Relaxed structures from a DFT study of the aqueous cleavage of the Si-N bond of SiCl(OH)2-NHSiH3 (a cluster model of nitride with leftover Cl) by F⁻; 3 further explicit waters

They can include metastable forms and fragments. Learned potentials proposed many of the starting structures.

The reactants' complex (1 Cl, 1 F, 12 H, 1 N, 5 O and 2 Si atoms, charge -1, singlet), relaxed in B3LYP-D4 in a continuum of water:
22
pbc="F F F"
O -1.201 0.668 1.021
Si 0.349 0.235 1.155
O 0.874 -0.921 0.144
Cl 1.486 1.98 0.746
N 0.695 -0.314 2.724
Si 1.715 -1.631 3.219
F -2.117 1.544 -1.129
O 0.058 2.126 -2.453
O 0.409 -0.639 -2.439
O -2.349 -0.803 -2.25
H -1.57 1.054 0.151
H 0.733 -0.825 -0.847
H 0.299 0.236 3.487
H 3.075 -1.519 2.634
H 1.162 -2.948 2.813
H 1.81 -1.582 4.698
H 0.675 2.469 -1.788
H -0.788 1.971 -1.948
H 0.429 0.342 -2.539
H -0.558 -0.838 -2.469
H -2.841 -0.715 -3.08
H -2.343 0.11 -1.849

The products' complex (1 Cl, 1 F, 12 H, 1 N, 5 O and 2 Si atoms, charge -1, singlet), relaxed in B3LYP-D4 in a continuum of water:
22
pbc="F F F"
O 0.667 0.372 0.619
Si 0.234 -0.916 1.559
O -1.227 -1.666 1.275
Cl 1.167 -2.437 0.004
N 1.915 0.217 -1.83
Si 0.718 -0.416 -2.934
F -0.456 0.14 2.741
O 1.311 -1.542 2.667
O -2.704 1.682 2.088
O -1.369 1.951 -0.374
H 1.159 0.237 -0.242
H -1.949 -1.281 1.796
H 2.291 1.138 -2.06
H 0.525 0.566 -4.031
H 1.151 -1.715 -3.504
H -0.59 -0.603 -2.261
H -2.37 1.848 1.179
H 1.219 -1.126 3.539
H -1.986 1.147 2.477
H -0.63 1.396 -0.025
H 2.69 -0.407 -1.607
H -1.765 1.413 -1.076

An intermediate (1 Cl, 1 F, 12 H, 1 N, 5 O and 2 Si atoms, charge -1, singlet), relaxed in B3LYP-D4 in a continuum of water:
22
pbc="F F F"
O 1.332 -1.435 -2.376
Si 0.266 -0.934 -1.204
O -1.073 -0.079 -1.713
Cl -1.012 -2.961 -1.688
N 0.412 -1.486 0.428
Si 1.583 -0.916 1.583
F 1.114 0.51 -0.866
O -2.057 -0.342 1.758
O -2.111 1.869 0.011
O 0.477 2.92 0.367
H 2.069 -0.819 -2.506
H -1.797 -0.651 -2.01
H 0.09 -2.441 0.583
H 1.257 0.444 2.073
H 2.969 -0.889 1.047
H 1.543 -1.856 2.731
H -1.295 -0.783 1.332
H -2.145 0.491 1.243
H -1.292 2.374 0.211
H -1.81 1.23 -0.673
H 0.683 3.642 -0.247
H 0.797 2.112 -0.081

A reactant or product on its own (1 Cl, 6 H, 1 N, 2 O and 2 Si atoms, singlet), relaxed in B3LYP-D4 in a continuum of water:
12
pbc="F F F"
O 1.765 0.213 0.268
Si 0.55 0.442 -0.798
O 0.817 -0.125 -2.304
Cl 0.283 2.509 -0.977
N -0.79 -0.36 -0.156
Si -1.158 -0.735 1.505
H 2.536 0.8 0.277
H 1.335 0.393 -2.939
H -1.511 -0.622 -0.831
H -2.62 -0.955 1.602
H -0.752 0.394 2.377
H -0.455 -1.956 1.975
